Relaxed structures from a DFT study of the etch step (*Si)2(*SiH)SnF + HF(g) → (*Si)2SnF2 + *SiH2 (HF breaking the Sn-Si dimer bond; Sn in place of the reacting Si atom) on Si(100)-(2×1), with one H on each dimer atom

They can include metastable forms, forms that only their symmetry keeps from distorting, and reference structures, such as a clean host or a free molecule. Many lattices were held, and may come from another functional. Learned potentials proposed many of the starting structures, and made any amorphous part.

A slab (2 F, 24 H, 55 Si and 1 Sn atoms), relaxed in r2SCAN+rVV10 with the first 32 atoms held:
82
Lattice="10.8715 0 0 0 10.8715 0 0 0 25" pbc="T T F"
H 0.806 0.806 6.005
H 6.239 0.804 6
H 1.912 1.912 6.005
H 7.35 1.914 6
H 3.524 3.524 6.005
H 8.957 3.522 6
H 4.63 4.63 6.005
H 10.068 4.632 6
H 0.804 6.239 6
H 6.242 6.242 6.005
H 7.348 7.348 6.005
H 1.914 7.35 6
H 3.522 8.957 6
H 8.959 8.959 6.005
H 4.632 10.068 6
H 10.066 10.066 6.005
Si 0 0 6.928
Si 5.436 0 6.928
Si 2.718 2.718 6.928
Si 8.154 2.718 6.928
Si 0 5.436 6.928
Si 5.436 5.436 6.928
Si 2.718 8.154 6.928
Si 8.154 8.154 6.928
Si 4.077 1.359 8.287
Si 9.513 1.359 8.287
Si 1.359 4.077 8.287
Si 6.795 4.077 8.287
Si 4.077 6.795 8.287
Si 9.513 6.795 8.287
Si 1.359 9.513 8.287
Si 6.795 9.513 8.287
Si 8.129 0.024 9.643
Si 5.453 2.699 9.649
Si 10.857 2.737 9.643
Si 8.173 5.414 9.633
Si 2.695 5.458 9.644
Si 0.025 8.128 9.642
Si 5.414 8.17 9.643
Si 2.739 10.856 9.636
Si 1.367 1.359 10.929
Si 4.071 4.083 10.932
Si 6.798 6.787 10.919
Si 9.516 9.511 10.91
Si 6.79 1.36 11.083
Si 9.505 4.075 11.06
Si 1.365 6.794 11.086
Si 4.072 9.518 11.062
Si 5.439 5.435 12.249
Si 8.155 8.157 12.224
Si 0.006 10.859 12.232
Si 2.72 2.722 12.261
Si 8.163 2.717 12.471
Si 10.839 5.444 12.46
Si 2.71 8.186 12.471
Si 5.429 10.86 12.473
Si 9.57 1.256 13.707
Si 4.003 1.406 13.739
Si 1.296 3.934 13.7
Si 6.744 4.145 13.729
Si 4.222 6.844 13.685
Si 9.432 6.88 13.719
Si 6.884 9.448 13.712
Si 1.278 9.586 13.743
Si 7.656 5.949 14.945
Si 8.657 10.358 14.933
Si 2.203 0.495 14.965
Si 0.457 2.154 14.951
Si 5.106 3.047 15.008
Sn 3.254 4.904 15.019
Si 5.988 7.684 14.955
Si 10.36 8.658 14.955
H 0.078 2.565 16.333
H 8.043 5.574 16.337
F 2.63 8.09 16.258
H 5.593 8.051 16.343
H 8.27 10.751 16.32
H 2.574 0.134 16.361
H 5.551 2.609 16.36
H 10.7 8.277 16.352
H 2.633 7.194 16.594
F 2.719 5.658 16.805

A slab (2 F, 24 H, 55 Si and 1 Sn atoms), relaxed in r2SCAN+rVV10 with the first 32 atoms held:
82
Lattice="10.8715 0 0 0 10.8715 0 0 0 25" pbc="T T F"
H 0.806 0.806 6.005
H 6.239 0.804 6
H 1.912 1.912 6.005
H 7.35 1.914 6
H 3.524 3.524 6.005
H 8.957 3.522 6
H 4.63 4.63 6.005
H 10.068 4.632 6
H 0.804 6.239 6
H 6.242 6.242 6.005
H 7.348 7.348 6.005
H 1.914 7.35 6
H 3.522 8.957 6
H 8.959 8.959 6.005
H 4.632 10.068 6
H 10.066 10.066 6.005
Si 0 0 6.928
Si 5.436 0 6.928
Si 2.718 2.718 6.928
Si 8.154 2.718 6.928
Si 0 5.436 6.928
Si 5.436 5.436 6.928
Si 2.718 8.154 6.928
Si 8.154 8.154 6.928
Si 4.077 1.359 8.287
Si 9.513 1.359 8.287
Si 1.359 4.077 8.287
Si 6.795 4.077 8.287
Si 4.077 6.795 8.287
Si 9.513 6.795 8.287
Si 1.359 9.513 8.287
Si 6.795 9.513 8.287
Si 8.129 0.025 9.642
Si 10.856 2.739 9.641
Si 8.171 5.413 9.635
Si 2.697 5.457 9.646
Si 0.028 8.126 9.642
Si 5.416 8.167 9.641
Si 2.74 10.855 9.636
Si 5.452 2.702 9.651
Si 1.368 1.362 10.925
Si 4.071 4.085 10.94
Si 6.794 6.785 10.925
Si 9.514 9.508 10.906
Si 6.792 1.363 11.083
Si 9.505 4.074 11.06
Si 1.364 6.789 11.087
Si 4.077 9.515 11.058
Si 8.158 8.152 12.223
Si -0.001 10.866 12.22
Si 2.72 2.721 12.263
Si 5.438 5.435 12.266
Si 8.163 2.722 12.475
Si 10.837 5.44 12.464
Si 2.716 8.18 12.466
Si 5.434 10.856 12.465
Si 9.571 1.256 13.707
Si 4.014 1.402 13.729
Si 1.296 3.933 13.705
Si 6.748 4.147 13.745
Si 4.222 6.848 13.711
Si 9.424 6.87 13.724
Si 6.888 9.445 13.706
Si 1.275 9.59 13.717
Si 2.208 0.493 14.946
Si 10.365 8.655 14.938
Si 8.66 10.357 14.931
Si 0.46 2.15 14.954
Si 5.106 3.039 15.004
Sn 3.257 4.886 15.03
Si 7.653 5.95 14.976
Si 5.996 7.696 14.971
H 2.577 0.107 16.339
H 0.086 2.549 16.34
H 5.595 8.113 16.341
H 10.745 8.281 16.33
H 8.277 10.742 16.32
H 5.531 2.602 16.36
H 8.058 5.58 16.359
F 2.848 5.398 16.926
H 4.318 5.538 17.478
F 5.27 5.549 17.474

A slab (2 F, 24 H, 55 Si and 1 Sn atoms), relaxed in r2SCAN+rVV10 with the first 32 atoms held:
82
Lattice="10.8715 0 0 0 10.8715 0 0 0 25" pbc="T T F"
H 0.806 0.806 6.006
H 6.239 0.804 6
H 1.912 1.912 6.006
H 7.35 1.914 6
H 3.524 3.524 6.006
H 8.957 3.522 6
H 4.63 4.63 6.006
H 10.068 4.632 6
H 0.804 6.239 6
H 6.242 6.242 6.006
H 7.348 7.348 6.006
H 1.914 7.35 6
H 3.522 8.957 6
H 8.959 8.959 6.006
H 4.632 10.068 6
H 10.066 10.066 6.006
Si 0 0 6.928
Si 5.436 0 6.928
Si 2.718 2.718 6.928
Si 8.154 2.718 6.928
Si 0 5.436 6.928
Si 5.436 5.436 6.928
Si 2.718 8.154 6.928
Si 8.154 8.154 6.928
Si 4.077 1.359 8.287
Si 9.513 1.359 8.287
Si 1.359 4.077 8.287
Si 6.795 4.077 8.287
Si 4.077 6.795 8.287
Si 9.513 6.795 8.287
Si 1.359 9.513 8.287
Si 6.795 9.513 8.287
Si 8.133 0.022 9.643
Si 5.456 2.698 9.649
Si 10.864 2.737 9.643
Si 8.163 5.42 9.634
Si 2.693 5.461 9.645
Si 0.028 8.126 9.647
Si 5.418 8.162 9.643
Si 2.734 10.863 9.634
Si 1.377 1.369 10.945
Si 4.07 4.084 10.927
Si 6.785 6.777 10.944
Si 9.516 9.508 10.915
Si 9.509 4.084 11.04
Si 4.07 9.517 11.04
Si 6.795 1.36 11.081
Si 1.366 6.789 11.097
Si 8.159 8.147 12.233
Si 0.006 10.867 12.232
Si 2.75 2.732 12.279
Si 5.422 5.405 12.279
Si 8.179 2.735 12.448
Si 5.421 10.847 12.447
Si 10.827 5.438 12.465
Si 2.716 8.199 12.467
Si 9.568 1.27 13.697
Si 4.02 1.39 13.727
Si 1.283 3.895 13.691
Si 6.764 4.135 13.728
Si 4.261 6.873 13.692
Si 9.44 6.89 13.745
Si 6.885 9.459 13.697
Si 1.263 9.587 13.745
Si 8.645 10.381 14.911
Si 2.213 0.486 14.958
Si 0.455 2.132 14.969
Si 5.43 2.723 15.045
Si 7.669 5.941 14.958
Si 6.024 7.7 14.971
Si 10.342 8.683 14.978
Sn 2.665 5.49 15.122
F 1.319 6.835 15.608
H 6.317 1.836 15.85
H 4.622 3.532 16.002
H 0.082 2.557 16.348
H 5.598 8.073 16.349
H 8.249 10.778 16.293
H 2.589 0.111 16.351
H 8.042 5.565 16.352
H 10.587 8.44 16.42
F 3.121 5.031 16.947
